Relaxed structures from a DFT study of Hf on Ta's site in Ta (Im-3m)

They can include metastable forms and reference structures, such as a clean host or a free molecule. Learned potentials proposed many of the starting structures, and made any amorphous part.

A periodic cell (HfTa215), relaxed in r2SCAN:
216
Lattice="-9.9163 9.9163 9.9163 9.9163 -9.9163 9.9163 9.9163 9.9163 -9.9163" pbc="T T T"
Ta 8.231 8.231 -8.231
Ta 6.602 6.602 -6.602
Ta 9.916 6.604 -6.604
Ta 6.604 9.916 -6.604
Ta 4.958 4.958 -4.958
Ta 8.266 4.955 -4.955
Ta 11.567 4.955 -4.955
Ta 4.955 8.266 -4.955
Ta 8.264 8.264 -4.957
Ta 4.955 11.567 -4.955
Ta 3.314 3.314 -3.314
Ta 6.612 3.305 -3.305
Ta 9.916 3.304 -3.304
Ta 13.221 3.305 -3.305
Ta 3.305 6.612 -3.305
Ta 6.612 6.612 -3.304
Ta 9.916 6.61 -3.303
Ta 3.304 9.916 -3.304
Ta 6.61 9.916 -3.303
Ta 3.305 13.221 -3.305
Ta 1.686 1.686 -1.686
Ta 4.96 1.653 -1.653
Ta 8.261 1.652 -1.652
Ta 11.571 1.652 -1.652
Ta 14.873 1.653 -1.653
Ta 1.653 4.96 -1.653
Ta 4.961 4.961 -1.651
Ta 8.265 4.958 -1.652
Ta 11.568 4.958 -1.652
Ta 1.652 8.261 -1.652
Ta 4.958 8.265 -1.652
Ta 8.264 8.264 -1.655
Ta 1.652 11.571 -1.652
Ta 4.958 11.568 -1.652
Ta 1.653 14.873 -1.653
Hf 0 0 0
Ta 3.297 0 0
Ta 6.614 0 0
Ta 9.916 0 0
Ta 13.219 0 0
Ta 16.536 0 0
Ta 0 3.297 0
Ta 3.312 3.312 0
Ta 6.613 3.307 0
Ta 9.916 3.304 0
Ta 13.22 3.307 0
Ta 0 6.614 0
Ta 3.307 6.613 0
Ta 6.613 6.613 0
Ta 9.916 6.612 0
Ta 0 9.916 0
Ta 3.304 9.916 0
Ta 6.612 9.916 0
Ta 0 13.219 0
Ta 3.307 13.22 0
Ta 0 16.536 0
Ta 1.686 -1.686 1.686
Ta 4.96 -1.653 1.653
Ta 8.261 -1.652 1.652
Ta 11.571 -1.652 1.652
Ta 14.873 -1.653 1.653
Ta -1.686 1.686 1.686
Ta 1.686 1.686 1.686
Ta 4.96 1.653 1.653
Ta 8.261 1.652 1.652
Ta 11.571 1.652 1.652
Ta 14.873 1.653 1.653
Ta -1.653 4.96 1.653
Ta 1.653 4.96 1.653
Ta 4.961 4.961 1.651
Ta 8.265 4.958 1.652
Ta 11.568 4.958 1.652
Ta -1.652 8.261 1.652
Ta 1.652 8.261 1.652
Ta 4.958 8.265 1.652
Ta 8.264 8.264 1.655
Ta -1.652 11.571 1.652
Ta 1.652 11.571 1.652
Ta 4.958 11.568 1.652
Ta -1.653 14.873 1.653
Ta 1.653 14.873 1.653
Ta 3.314 -3.314 3.314
Ta 6.612 -3.305 3.305
Ta 9.916 -3.304 3.304
Ta 13.221 -3.305 3.305
Ta 0 0 3.297
Ta 3.312 0 3.312
Ta 6.613 0 3.307
Ta 9.916 0 3.304
Ta 13.22 0 3.307
Ta -3.314 3.314 3.314
Ta 0 3.312 3.312
Ta 3.314 3.314 3.314
Ta 6.612 3.305 3.305
Ta 9.916 3.304 3.304
Ta 13.221 3.305 3.305
Ta -3.305 6.612 3.305
Ta 0 6.613 3.307
Ta 3.305 6.612 3.305
Ta 6.612 6.612 3.304
Ta 9.916 6.61 3.303
Ta -3.304 9.916 3.304
Ta 0 9.916 3.304
Ta 3.304 9.916 3.304
Ta 6.61 9.916 3.303
Ta -3.305 13.221 3.305
Ta 0 13.22 3.307
Ta 3.305 13.221 3.305
Ta 4.958 -4.958 4.958
Ta 8.266 -4.955 4.955
Ta 11.567 -4.955 4.955
Ta 1.653 -1.653 4.96
Ta 4.961 -1.651 4.961
Ta 8.265 -1.652 4.958
Ta 11.568 -1.652 4.958
Ta -1.653 1.653 4.96
Ta 1.653 1.653 4.96
Ta 4.961 1.651 4.961
Ta 8.265 1.652 4.958
Ta 11.568 1.652 4.958
Ta -4.958 4.958 4.958
Ta -1.651 4.961 4.961
Ta 1.651 4.961 4.961
Ta 4.958 4.958 4.958
Ta 8.266 4.955 4.955
Ta 11.567 4.955 4.955
Ta -4.955 8.266 4.955
Ta -1.652 8.265 4.958
Ta 1.652 8.265 4.958
Ta 4.955 8.266 4.955
Ta 8.264 8.264 4.957
Ta -4.955 11.567 4.955
Ta -1.652 11.568 4.958
Ta 1.652 11.568 4.958
Ta 4.955 11.567 4.955
Ta 6.602 -6.602 6.602
Ta 9.916 -6.604 6.604
Ta 3.305 -3.305 6.612
Ta 6.612 -3.304 6.612
Ta 9.916 -3.303 6.61
Ta 0 0 6.614
Ta 3.307 0 6.613
Ta 6.613 0 6.613
Ta 9.916 0 6.612
Ta -3.305 3.305 6.612
Ta 0 3.307 6.613
Ta 3.305 3.305 6.612
Ta 6.612 3.304 6.612
Ta 9.916 3.303 6.61
Ta -6.602 6.602 6.602
Ta -3.304 6.612 6.612
Ta 0 6.613 6.613
Ta 3.304 6.612 6.612
Ta 6.602 6.602 6.602
Ta 9.916 6.604 6.604
Ta -6.604 9.916 6.604
Ta -3.303 9.916 6.61
Ta 0 9.916 6.612
Ta 3.303 9.916 6.61
Ta 6.604 9.916 6.604
Ta 8.231 -8.231 8.231
Ta -8.231 8.231 8.231
Ta 8.231 8.231 8.231
Ta 4.955 -4.955 8.266
Ta 8.264 -4.957 8.264
Ta 1.652 -1.652 8.261
Ta 4.958 -1.652 8.265
Ta 8.264 -1.655 8.264
Ta -1.652 1.652 8.261
Ta 1.652 1.652 8.261
Ta 4.958 1.652 8.265
Ta 8.264 1.655 8.264
Ta -4.955 4.955 8.266
Ta -1.652 4.958 8.265
Ta 1.652 4.958 8.265
Ta 4.955 4.955 8.266
Ta 8.264 4.957 8.264
Ta -4.957 8.264 8.264
Ta -1.655 8.264 8.264
Ta 1.655 8.264 8.264
Ta 4.957 8.264 8.264
Ta 6.604 -6.604 9.916
Ta 3.304 -3.304 9.916
Ta 6.61 -3.303 9.916
Ta 0 0 9.916
Ta 3.304 0 9.916
Ta 6.612 0 9.916
Ta -3.304 3.304 9.916
Ta 0 3.304 9.916
Ta 3.304 3.304 9.916
Ta 6.61 3.303 9.916
Ta -6.604 6.604 9.916
Ta -3.303 6.61 9.916
Ta 0 6.612 9.916
Ta 3.303 6.61 9.916
Ta 6.604 6.604 9.916
Ta 4.955 -4.955 11.567
Ta 1.652 -1.652 11.571
Ta 4.958 -1.652 11.568
Ta -1.652 1.652 11.571
Ta 1.652 1.652 11.571
Ta 4.958 1.652 11.568
Ta -4.955 4.955 11.567
Ta -1.652 4.958 11.568
Ta 1.652 4.958 11.568
Ta 4.955 4.955 11.567
Ta 3.305 -3.305 13.221
Ta 0 0 13.219
Ta 3.307 0 13.22
Ta -3.305 3.305 13.221
Ta 0 3.307 13.22
Ta 3.305 3.305 13.221
Ta 1.653 -1.653 14.873
Ta -1.653 1.653 14.873
Ta 1.653 1.653 14.873
Ta 0 0 16.536
